Relaxed structures from a DFT study of an O vacancy near the interface of amorphous Al2O3 on β-Ga2O3(-201)

They can include metastable forms and reference structures, such as a clean host or a free molecule. Learned potentials proposed many of the starting structures, and made any amorphous part.

A reaction's end (Al48Ga60HO161, charge +1), relaxed in r2SCAN:
270
Lattice="10.5862 0 0 0.3246 10.5813 0 0 0 25.3893" pbc="T T T"
Al 0.453 9.931 0.036
Ga 5.96 8.682 0.136
Ga 3.671 6.655 0.222
Ga 7.822 0.143 0.429
Ga 9.874 2.251 0.358
Ga 1.68 4.235 0.443
O 3.371 4.852 0.818
O 5.44 6.94 0.787
O 7.599 9.073 1.039
O 0.98 2.67 1.088
O 0.391 5.515 1.077
O 4.755 9.95 1.106
O 9.585 0.467 1.185
O 3.874 1.909 1.24
O 6.199 4.017 1.162
O 8.381 6.134 1.167
O 6.646 1.432 1.266
O 2.602 7.69 1.285
O 10.482 8.489 1.313
O 1.842 10.426 1.315
O 8.807 3.385 1.409
Ga 6.452 5.88 2.021
Ga 4.335 3.759 2.086
Ga 2.074 1.597 2.232
Ga 1.034 7.18 2.245
Ga 8.687 8.019 2.188
Ga 3.207 9.271 2.168
Ga 5.065 0.788 2.419
Ga 7.266 2.895 2.484
Ga 9.379 4.942 2.48
Ga 10.84 10.106 2.634
O 4.936 5.304 3.128
O 2.762 3.205 3.165
O 7.118 7.354 3.158
O 3.314 0.379 3.297
O 5.502 2.52 3.334
O 9.893 6.71 3.261
O 7.665 4.632 3.36
O 2.069 6.027 3.43
O 4.284 8.184 3.419
O 1.489 8.826 3.408
O 0.628 1.071 3.491
O 9.257 9.44 3.459
O 6.452 10.252 3.51
O 8.323 1.761 3.6
O 10.518 3.924 3.574
Ga 3.782 6.491 3.952
Ga 5.985 8.53 4.01
Ga 10.007 2.258 4.148
Ga 1.658 4.353 4.067
Ga 7.792 0.096 4.152
Ga 3.199 0.515 5.15
Ga 9.76 6.875 5.13
Ga 5.382 2.641 5.19
Ga 7.565 4.76 5.205
Ga 1.388 8.947 5.245
O 4.897 0.954 5.721
O 9.267 5.203 5.734
O 0.852 7.275 5.749
O 7.077 3.076 5.756
O 3.071 9.429 5.755
O 4.227 3.837 5.933
O 1.495 4.483 5.935
O 6.416 5.956 5.943
O 3.67 6.602 5.863
O 5.869 8.705 5.897
O 7.692 0.253 5.995
O 2.067 1.709 5.958
O 9.874 2.379 5.998
O 8.616 8.049 5.95
O 10.8 10.158 5.98
Ga 4.856 5.377 6.928
Ga 7.059 7.484 6.947
Ga 4.106 8.344 6.933
Ga 0.511 1.125 6.974
Ga 8.113 2.016 7.009
Ga 2.685 3.245 6.96
Ga 10.297 4.137 6.981
Ga 1.906 6.227 6.953
Ga 9.241 9.582 6.977
Ga 6.262 10.475 6.965
O 9.323 0.759 8.007
O 6.555 1.433 8.006
O 0.928 2.889 7.982
O 8.741 3.561 8.012
O 3.113 5.016 7.979
O 0.356 5.654 8.01
O 5.288 7.118 7.968
O 2.539 7.769 7.962
O 7.47 9.224 7.987
O 4.729 9.878 7.982
O 1.546 0.061 8.217
O 3.725 2.189 8.204
O 5.891 4.32 8.205
O 8.085 6.427 8.22
O 10.272 8.527 8.232
Ga 3.249 0.499 8.741
Ga 5.41 2.64 8.768
Ga 7.581 4.755 8.774
Ga 9.783 6.847 8.781
Ga 1.393 8.954 8.763
Ga 0.811 3.02 9.831
Ga 2.995 5.141 9.84
Ga 5.181 7.246 9.823
Ga 7.358 9.36 9.837
Ga 9.216 0.873 9.858
O 0.319 1.342 10.41
O 2.5 3.464 10.406
O 4.681 5.585 10.432
O 6.866 7.689 10.428
O 9.037 9.783 10.464
O 3.137 0.631 10.608
O 8.059 2.088 10.614
O 5.307 2.771 10.639
O 10.24 4.224 10.593
O 7.485 4.883 10.65
O 4.025 8.428 10.616
O 1.266 9.082 10.63
O 6.202 10.571 10.596
O 1.841 6.33 10.652
O 9.66 6.992 10.666
Ga 1.372 0.262 11.608
Ga 6.494 1.526 11.615
Ga 3.551 2.404 11.642
Ga 8.696 3.63 11.602
Ga 0.286 5.742 11.644
Ga 7.898 6.607 11.65
Ga 2.465 7.867 11.643
Ga 4.656 9.985 11.594
Ga 5.708 4.518 11.687
Ga 10.098 8.71 11.689
O 2.018 1.784 12.629
O 2.9 9.6 12.649
O 10.722 10.274 12.638
O 4.753 1.171 12.7
O 6.956 3.288 12.703
O 4.138 3.953 12.657
O 9.167 5.368 12.71
O 6.339 6.063 12.689
O 7.533 0.459 12.831
O 9.741 2.573 12.815
O 0.69 7.529 12.78
O 8.505 8.106 12.78
O 5.702 8.933 12.827
O 1.301 4.675 12.864
O 3.467 6.849 12.945
Ga 9.233 0.902 13.338
Ga 0.86 2.972 13.367
Ga 2.978 5.148 13.449
Ga 5.167 7.286 13.409
Ga 7.367 9.397 13.431
H 8.009 7.148 14.292
Al 2.853 9.712 14.41
Al 4.692 1.205 14.501
Al 6.927 3.341 14.489
Al 9.308 5.32 14.489
Al 0.542 7.713 14.612
O 4.502 10.132 14.918
O 6.327 1.739 14.969
O 8.603 3.803 15.026
O 8.007 6.494 15.023
O 1.395 0.281 15.107
O 0.224 5.993 15.116
O 9.125 0.94 15.19
O 0.772 2.933 15.206
O 5.681 4.472 15.155
O 2.207 8.232 15.154
O 2.921 5.066 15.267
O 5.424 7.38 15.275
O 7.337 9.475 15.305
O 3.565 2.307 15.357
Al 6.411 5.99 15.799
Al 1.906 1.756 16.022
Al 10.712 10.349 15.993
Al 4.082 3.896 16.088
Al 7.304 0.745 16.165
Al 9.671 2.713 16.214
Al 5.572 9.073 16.172
Al 1.385 5.158 16.445
Al 8.422 8.614 16.773
O 5.614 0.18 17.028
O 7.973 2.324 17.023
Al 2.373 8.294 16.958
O 0.143 1.365 17.077
O 10.479 4.181 17.178
O 7.02 5.317 17.274
O 3.973 9.045 17.25
O 2.65 4.138 17.412
O 1.518 6.779 17.353
O 6.742 8.171 17.414
O 1.076 9.462 17.411
O 8.608 10.307 17.372
O 2.613 1.041 17.555
O 5.125 3.611 17.657
O 9.296 7.283 17.689
Al 4.093 0.147 17.925
Al 6.987 3.437 18.07
Al 1.071 0.431 18.279
Al 8.213 5.995 18.35
Al 3.805 4.136 18.721
Al 0.36 7.441 18.715
Al 7.728 0.559 18.941
Al 10.195 4.117 18.913
O 8.437 4.293 18.963
O 6.594 1.951 19.153
Al 6.569 8.279 19.195
O 10.663 5.768 19.546
O 2.066 7.908 19.627
O 4.367 0.447 19.671
O 4.143 5.579 19.667
O 7.463 6.811 19.722
O 4.868 8.351 19.74
O 7.497 9.636 19.785
O 1.136 0.175 19.949
O 9.109 0.705 19.945
O 0.442 2.885 19.851
O 10.274 8.605 19.917
O 3.473 2.945 19.983
Al 3.564 7.181 20.151
Al 5.19 2.087 20.29
Al 1.924 3.074 20.813
Al 4.384 9.736 20.822
Al 10.514 1.282 20.924
Al 1.201 9.116 20.872
Al 9.043 9.602 20.915
O 5.795 3.728 20.973
Al 0.303 5.822 21.307
Al 5.004 5.301 21.353
Al 7.97 6.491 21.406
O 1.65 4.666 21.659
O 9.222 5.231 21.832
O 4.055 6.855 21.825
O 2.886 9.429 21.776
O 1.561 1.826 21.948
O 8.633 8.026 21.939
O 10.592 10.235 21.937
O 5.388 1.476 21.975
O 0.882 7.328 21.998
O 6.383 6.25 22.07
O 5.52 9.32 22.098
O 9.49 2.211 22.251
O 8.132 10.549 22.342
Al 6.145 0.069 22.762
Al 5.595 3.136 22.776
O 4.269 4.4 22.769
Al 5.462 7.644 22.845
Al 8.88 3.734 22.91
Al 9.247 0.651 23.241
Al 2.628 4.759 23.173
O 7.181 3.704 23.496
Al 3.086 9.407 23.574
Al 1.725 1.717 23.679
Al 0.962 7.367 23.737
Al 8.61 8.284 23.695
O 6.9 7.958 23.999
O 3.044 0.53 24.101
O 2.041 3.404 24.148
O 2.173 6.129 24.215
O 9.851 7.034 24.243
O 4.249 8.155 24.198
O 1.509 8.947 24.266
O 0.228 1.023 24.364
O 5.264 2.413 24.413
O 9.747 4.147 24.412
O 9.402 9.722 24.414
O 6.186 10.494 24.512
O 8.253 1.668 24.683
Al 4.477 0.968 25.151
Al 6.813 2.877 25.156
Al 9.574 5.653 25.305

A reaction's end (Al48Ga60HO161, charge +1), relaxed in r2SCAN:
270
Lattice="10.5862 0 0 0.3246 10.5813 0 0 0 25.3893" pbc="T T T"
Al 0.46 9.921 0.034
Ga 5.97 8.67 0.132
Ga 3.679 6.644 0.228
Ga 7.83 0.134 0.426
Ga 9.877 2.246 0.351
Ga 1.69 4.223 0.451
O 3.38 4.843 0.824
O 5.448 6.933 0.79
O 7.606 9.065 1.036
O 0.982 2.66 1.09
O 0.398 5.503 1.076
O 4.763 9.944 1.102
O 9.59 0.46 1.181
O 3.881 1.901 1.238
O 6.203 4.009 1.159
O 8.386 6.124 1.165
O 6.652 1.427 1.26
O 2.608 7.685 1.282
O 10.488 8.484 1.31
O 1.848 10.421 1.313
O 8.812 3.381 1.408
Ga 6.46 5.875 2.025
Ga 4.344 3.753 2.089
Ga 2.08 1.593 2.231
Ga 1.04 7.179 2.246
Ga 8.693 8.016 2.188
Ga 3.212 9.268 2.166
Ga 5.067 0.787 2.419
Ga 7.272 2.894 2.481
Ga 9.384 4.941 2.482
Ga 10.844 10.107 2.631
O 4.942 5.302 3.132
O 2.767 3.202 3.166
O 7.123 7.354 3.16
O 3.317 0.379 3.296
O 5.506 2.521 3.332
O 9.897 6.712 3.258
O 7.667 4.634 3.357
O 2.075 6.027 3.428
O 4.288 8.184 3.416
O 1.492 8.827 3.406
O 0.632 1.07 3.491
O 9.261 9.441 3.457
O 6.457 10.252 3.507
O 8.328 1.763 3.598
O 10.525 3.926 3.572
Ga 3.787 6.492 3.954
Ga 5.988 8.532 4.01
Ga 10.013 2.26 4.146
Ga 1.664 4.353 4.068
Ga 7.796 0.098 4.151
Ga 3.19 0.534 5.149
Ga 9.756 6.893 5.126
Ga 5.376 2.66 5.187
Ga 7.56 4.779 5.204
Ga 1.384 8.964 5.244
O 4.891 0.973 5.716
O 9.263 5.221 5.728
O 0.849 7.292 5.744
O 7.071 3.094 5.753
O 3.067 9.448 5.755
O 4.225 3.856 5.936
O 1.496 4.5 5.932
O 6.409 5.974 5.94
O 3.667 6.617 5.863
O 8.61 8.067 5.943
O 5.861 8.721 5.894
O 7.686 0.272 5.991
O 2.062 1.731 5.96
O 9.871 2.403 5.994
O 10.796 10.18 5.975
Ga 4.853 5.397 6.935
Ga 1.906 6.245 6.948
Ga 7.054 7.501 6.946
Ga 4.103 8.365 6.934
Ga 0.503 1.151 6.976
Ga 8.106 2.041 7.005
Ga 2.679 3.268 6.966
Ga 10.293 4.156 6.976
Ga 9.236 9.603 6.971
Ga 6.254 10.497 6.958
O 9.317 0.793 7.994
O 6.548 1.453 8.011
O 0.921 2.918 7.989
O 8.736 3.586 8.011
O 3.112 5.04 7.983
O 0.357 5.669 8.002
O 5.282 7.142 7.971
O 2.533 7.791 7.956
O 7.461 9.245 7.973
O 4.723 9.905 7.984
O 1.538 0.086 8.215
O 3.72 2.213 8.204
O 5.891 4.344 8.212
O 8.081 6.447 8.218
O 10.267 8.545 8.218
Ga 3.238 0.526 8.741
Ga 5.403 2.667 8.77
Ga 7.58 4.778 8.791
Ga 9.784 6.862 8.77
Ga 1.385 8.977 8.753
Ga 9.192 0.948 9.841
Ga 0.792 3.078 9.841
Ga 2.987 5.179 9.846
Ga 5.172 7.286 9.829
Ga 7.35 9.392 9.815
O 0.298 1.396 10.408
O 2.489 3.503 10.409
O 4.674 5.625 10.442
O 6.854 7.729 10.434
O 9.029 9.849 10.413
O 5.877 0.002 10.633
O 3.116 0.674 10.609
O 8.04 2.167 10.601
O 5.284 2.806 10.642
O 10.222 4.273 10.629
O 9.675 7.013 10.64
O 4.001 8.47 10.605
O 1.257 9.121 10.617
O 7.472 4.929 10.665
O 1.837 6.367 10.659
Ga 1.35 0.316 11.606
Ga 6.477 1.593 11.601
Ga 8.674 3.693 11.641
Ga 2.459 7.899 11.648
Ga 10.107 8.761 11.617
Ga 4.613 10.025 11.592
Ga 3.529 2.448 11.66
Ga 5.698 4.571 11.703
Ga 0.268 5.797 11.674
Ga 7.906 6.646 11.675
O 1.984 1.838 12.636
O 8.541 8.202 12.629
O 10.704 10.315 12.618
O 4.725 1.192 12.711
O 6.928 3.336 12.721
O 4.132 3.992 12.67
O 6.343 6.102 12.716
O 2.865 9.643 12.652
O 7.527 0.543 12.791
O 9.715 2.633 12.839
O 9.12 5.459 12.773
O 0.686 7.57 12.765
O 5.631 8.954 12.838
O 1.298 4.724 12.863
O 3.463 6.891 12.964
Ga 7.333 9.428 13.146
Ga 9.233 0.949 13.322
Ga 0.831 3.041 13.384
Ga 2.969 5.189 13.457
Ga 5.168 7.291 13.461
Al 2.782 9.749 14.416
Al 4.676 1.205 14.513
Al 6.893 3.4 14.515
Al 9.144 5.538 14.595
Al 0.511 7.722 14.581
O 4.452 10.127 14.94
O 6.311 1.767 14.986
H 8.617 9.353 14.963
O 1.319 0.294 15.135
O 8.546 3.912 15.07
O 0.187 6.033 15.12
O 7.609 9.557 15.053
O 9.116 1.013 15.175
O 0.756 2.967 15.222
O 5.679 4.545 15.213
O 2.143 8.264 15.164
O 2.895 5.076 15.27
O 5.366 7.398 15.321
O 3.545 2.314 15.354
O 8.037 6.712 15.388
Al 6.452 6.06 15.932
Al 1.875 1.764 16.017
Al 7.349 0.742 16.115
Al 4.069 3.908 16.092
Al 10.578 10.401 16.121
Al 9.656 2.779 16.203
Al 5.399 8.999 16.241
Al 1.359 5.17 16.436
Al 8.451 8.232 16.646
O 5.63 0.073 16.967
O 7.978 2.276 17.041
Al 2.288 8.316 16.971
O 0.114 1.407 17.115
O 10.47 4.2 17.193
O 8.684 10.175 17.233
O 3.896 9.052 17.296
O 2.644 4.155 17.418
O 6.931 5.248 17.422
O 1.49 6.781 17.366
O 6.723 8.114 17.356
O 1.021 9.498 17.422
O 2.606 1.056 17.55
O 5.094 3.499 17.659
O 9.316 7.146 17.793
Al 4.095 0.172 17.914
Al 6.966 3.381 18.094
Al 1.067 0.458 18.297
Al 8.212 5.876 18.429
Al 3.802 4.09 18.722
Al 0.361 7.357 18.771
Al 7.792 0.494 18.857
Al 10.229 4.061 18.929
O 8.467 4.193 19.005
O 6.614 1.867 19.14
Al 6.603 8.236 19.163
O 10.706 5.694 19.591
O 2.084 7.869 19.635
O 4.385 0.415 19.655
O 4.163 5.535 19.661
O 4.899 8.312 19.714
O 7.547 9.591 19.721
O 0.486 2.826 19.848
O 7.464 6.77 19.75
O 9.157 0.659 19.89
O 10.299 8.558 19.939
O 1.175 0.141 19.955
O 3.49 2.905 19.995
Al 3.591 7.142 20.133
Al 5.218 2.044 20.283
Al 1.95 3.034 20.834
Al 4.405 9.694 20.802
Al 10.536 1.245 20.921
Al 1.228 9.085 20.87
Al 9.061 9.57 20.899
O 5.822 3.691 20.957
Al 5.028 5.267 21.343
Al 0.322 5.774 21.345
Al 7.98 6.469 21.434
O 1.666 4.62 21.684
O 4.081 6.827 21.809
O 2.912 9.399 21.773
O 9.231 5.207 21.853
O 8.642 8.007 21.946
O 10.604 10.213 21.929
O 5.397 1.444 21.971
O 1.574 1.788 21.963
O 0.901 7.289 22.013
O 6.397 6.208 22.095
O 5.55 9.285 22.075
O 9.499 2.185 22.235
O 8.145 10.534 22.314
Al 6.16 0.038 22.751
Al 5.609 3.102 22.768
O 4.286 4.366 22.754
Al 5.475 7.617 22.842
Al 8.887 3.701 22.911
Al 9.256 0.628 23.23
Al 2.654 4.73 23.186
O 7.188 3.678 23.493
Al 3.097 9.387 23.57
Al 1.738 1.695 23.692
Al 0.977 7.343 23.75
Al 8.624 8.262 23.702
O 6.912 7.94 24
O 3.054 0.506 24.105
O 2.064 3.38 24.163
O 2.195 6.106 24.221
O 9.863 7.011 24.25
O 4.262 8.137 24.19
O 1.518 8.93 24.265
O 0.234 1.006 24.363
O 5.269 2.391 24.409
O 9.757 4.118 24.414
O 9.409 9.707 24.407
O 6.197 10.474 24.502
O 8.259 1.652 24.675
Al 4.487 0.947 25.153
Al 6.813 2.86 25.156
Al 9.579 5.628 25.307

A reaction's end (Al48Ga60HO161, charge +1), relaxed in r2SCAN:
270
Lattice="10.5862 0 0 0.3246 10.5813 0 0 0 25.3893" pbc="T T T"
Al 0.448 9.941 0.027
Ga 5.964 8.685 0.128
Ga 3.672 6.659 0.221
Ga 9.871 2.256 0.347
Ga 7.817 0.149 0.414
Ga 1.681 4.236 0.45
O 3.371 4.858 0.818
O 5.442 6.944 0.782
O 7.601 9.079 1.032
O 0.977 2.67 1.085
O 0.392 5.519 1.071
O 4.759 9.956 1.101
O 9.582 0.47 1.173
O 3.876 1.914 1.241
O 6.199 4.025 1.164
O 8.383 6.138 1.161
O 6.647 1.439 1.262
O 2.603 7.697 1.281
O 10.481 8.494 1.304
O 1.841 10.432 1.312
O 8.804 3.389 1.402
Ga 6.452 5.886 2.019
Ga 4.336 3.764 2.086
Ga 2.074 1.602 2.231
Ga 1.035 7.188 2.243
Ga 8.686 8.026 2.183
Ga 3.209 9.277 2.165
Ga 5.066 0.793 2.419
Ga 7.267 2.899 2.484
Ga 9.379 4.948 2.474
Ga 10.839 10.113 2.627
O 4.936 5.31 3.128
O 2.76 3.211 3.162
O 7.118 7.36 3.154
O 3.315 0.384 3.298
O 5.504 2.524 3.336
O 9.894 6.716 3.258
O 7.667 4.637 3.36
O 2.07 6.033 3.429
O 4.284 8.189 3.418
O 1.487 8.832 3.405
O 0.626 1.076 3.489
O 9.257 9.446 3.455
O 6.453 10.256 3.51
O 8.325 1.766 3.6
O 10.519 3.93 3.569
Ga 3.782 6.496 3.955
Ga 5.985 8.534 4.012
Ga 10.009 2.265 4.148
Ga 1.657 4.359 4.069
Ga 7.793 0.101 4.153
Ga 9.761 6.88 5.129
Ga 3.199 0.518 5.153
Ga 5.384 2.645 5.192
Ga 7.567 4.766 5.207
Ga 1.388 8.951 5.244
O 4.898 0.958 5.723
O 9.27 5.207 5.735
O 0.854 7.278 5.747
O 7.079 3.081 5.758
O 3.071 9.432 5.757
O 4.231 3.839 5.941
O 1.499 4.486 5.937
O 6.417 5.959 5.947
O 3.672 6.604 5.867
O 5.867 8.707 5.9
O 7.692 0.257 5.997
O 2.069 1.713 5.965
O 9.877 2.389 5.999
O 8.616 8.052 5.95
O 10.801 10.163 5.984
Ga 4.861 5.378 6.937
Ga 4.108 8.348 6.938
Ga 0.512 1.133 6.979
Ga 8.113 2.025 7.01
Ga 2.688 3.249 6.968
Ga 10.297 4.141 6.985
Ga 1.908 6.23 6.953
Ga 7.061 7.486 6.953
Ga 9.24 9.585 6.979
Ga 6.262 10.479 6.97
O 9.325 0.774 8.003
O 6.559 1.437 8.013
O 0.928 2.897 7.995
O 8.742 3.566 8.023
O 3.118 5.018 7.983
O 0.361 5.654 8.012
O 5.29 7.121 7.977
O 2.539 7.774 7.961
O 7.467 9.225 7.989
O 4.726 9.885 7.986
O 1.545 0.07 8.226
O 3.728 2.193 8.215
O 5.897 4.323 8.219
O 8.086 6.427 8.226
O 10.271 8.527 8.229
Ga 3.249 0.504 8.754
Ga 5.414 2.643 8.782
Ga 7.586 4.758 8.799
Ga 9.786 6.846 8.782
Ga 1.391 8.96 8.756
Ga 9.207 0.906 9.849
Ga 0.802 3.034 9.847
Ga 3.002 5.14 9.843
Ga 5.195 7.245 9.836
Ga 7.358 9.358 9.843
O 0.31 1.356 10.426
O 2.498 3.467 10.416
O 4.684 5.587 10.447
O 6.877 7.687 10.445
O 9.043 9.81 10.427
O 3.131 0.634 10.624
O 8.055 2.101 10.644
O 10.227 4.225 10.636
O 1.845 6.325 10.647
O 4.028 8.434 10.613
O 1.27 9.085 10.626
O 6.199 10.563 10.611
O 5.308 2.768 10.652
O 7.485 4.891 10.676
O 9.681 6.983 10.661
Ga 1.369 0.271 11.619
Ga 6.49 1.519 11.632
Ga 2.482 7.861 11.625
Ga 10.1 8.73 11.637
Ga 4.653 9.979 11.613
Ga 3.543 2.402 11.653
Ga 8.676 3.65 11.653
Ga 5.716 4.524 11.7
Ga 0.279 5.746 11.656
Ga 7.909 6.624 11.713
O 10.723 10.263 12.641
O 4.746 1.168 12.709
O 1.998 1.799 12.652
O 6.945 3.293 12.735
O 4.15 3.941 12.671
O 6.342 6.06 12.722
O 0.727 7.516 12.746
O 8.568 8.164 12.694
O 2.888 9.606 12.665
O 7.516 0.442 12.849
O 9.128 5.414 12.789
O 5.68 8.911 12.844
O 9.712 2.589 12.859
O 1.304 4.684 12.865
O 3.46 6.843 12.953
Ga 9.226 0.895 13.312
Ga 0.832 2.999 13.388
Ga 2.988 5.133 13.443
Ga 7.371 9.336 13.394
Ga 5.162 7.263 13.457
Al 2.804 9.755 14.427
Al 4.687 1.221 14.504
Al 6.894 3.377 14.521
Al 0.705 7.559 14.516
Al 9.134 5.512 14.606
O 4.46 10.167 14.948
O 6.319 1.754 15.004
O 8.538 3.881 15.119
O 0.193 5.986 15.121
O 1.299 0.26 15.155
O 9.098 0.937 15.164
O 0.748 2.928 15.229
O 5.672 4.524 15.198
O 2.203 8.246 15.164
H 10.175 8.746 15.231
O 3.544 2.318 15.348
O 2.886 5.061 15.261
O 8.023 6.713 15.349
O 5.334 7.37 15.314
O 7.293 9.45 15.255
Al 6.427 6.054 15.906
Al 1.889 1.739 16.006
Al 7.329 0.637 16.082
Al 4.069 3.907 16.094
Al 9.664 2.762 16.233
Al 5.522 9.053 16.162
Al 10.542 10.441 16.196
Al 1.372 5.153 16.456
Al 8.301 8.294 16.559
Al 2.344 8.317 16.983
O 5.677 0.118 17.061
O 0.114 1.403 17.14
O 7.992 2.162 17.125
O 8.81 10.082 17.138
O 10.478 4.193 17.195
O 1.49 6.793 17.336
O 3.944 9.068 17.261
O 2.648 4.168 17.425
O 6.936 5.247 17.386
O 6.677 8.087 17.381
O 1.023 9.476 17.407
O 2.617 1.043 17.542
O 5.091 3.525 17.655
O 9.29 7.211 17.691
Al 4.115 0.159 17.925
Al 6.961 3.398 18.095
Al 1.092 0.442 18.295
Al 8.205 5.934 18.378
Al 3.808 4.122 18.726
Al 0.323 7.423 18.704
Al 7.782 0.608 18.812
Al 10.214 4.104 18.931
O 8.457 4.239 18.975
O 6.594 1.938 19.184
Al 6.595 8.284 19.159
O 10.675 5.756 19.556
O 2.085 7.912 19.599
O 4.363 0.453 19.671
O 4.16 5.574 19.655
O 7.477 6.815 19.723
O 4.894 8.357 19.724
O 7.549 9.662 19.655
O 9.153 0.71 19.853
O 0.47 2.875 19.853
O 10.286 8.597 19.909
O 1.17 0.166 19.955
O 3.477 2.945 19.999
Al 3.586 7.183 20.124
Al 5.191 2.082 20.302
Al 1.935 3.077 20.832
Al 4.388 9.732 20.812
Al 10.525 1.283 20.905
Al 1.211 9.104 20.862
Al 9.043 9.623 20.855
O 5.798 3.73 20.976
Al 5.011 5.306 21.348
Al 0.309 5.827 21.313
Al 7.973 6.505 21.406
O 1.651 4.669 21.671
O 9.225 5.245 21.833
O 4.066 6.865 21.803
O 2.895 9.426 21.775
O 8.626 8.05 21.918
O 10.582 10.249 21.904
O 5.371 1.483 21.988
O 1.565 1.824 21.956
O 0.891 7.34 21.991
O 6.389 6.252 22.071
O 5.538 9.324 22.079
O 9.487 2.219 22.225
O 8.129 10.576 22.289
Al 6.15 0.078 22.75
Al 5.594 3.145 22.779
O 4.273 4.413 22.77
Al 5.467 7.652 22.833
Al 8.879 3.739 22.901
Al 9.243 0.657 23.213
Al 2.633 4.765 23.18
O 7.182 3.712 23.495
Al 3.09 9.414 23.57
Al 1.728 1.722 23.684
Al 0.967 7.376 23.733
Al 8.614 8.29 23.677
O 6.905 7.965 23.99
O 3.048 0.535 24.104
O 2.047 3.41 24.153
O 2.18 6.142 24.212
O 9.854 7.039 24.23
O 4.257 8.164 24.189
O 1.508 8.958 24.259
O 0.225 1.028 24.353
O 5.265 2.424 24.419
O 9.748 4.151 24.404
O 9.396 9.733 24.39
O 6.198 10.502 24.503
O 8.251 1.674 24.669
Al 4.484 0.974 25.151
Al 6.816 2.886 25.156
Al 9.576 5.658 25.297
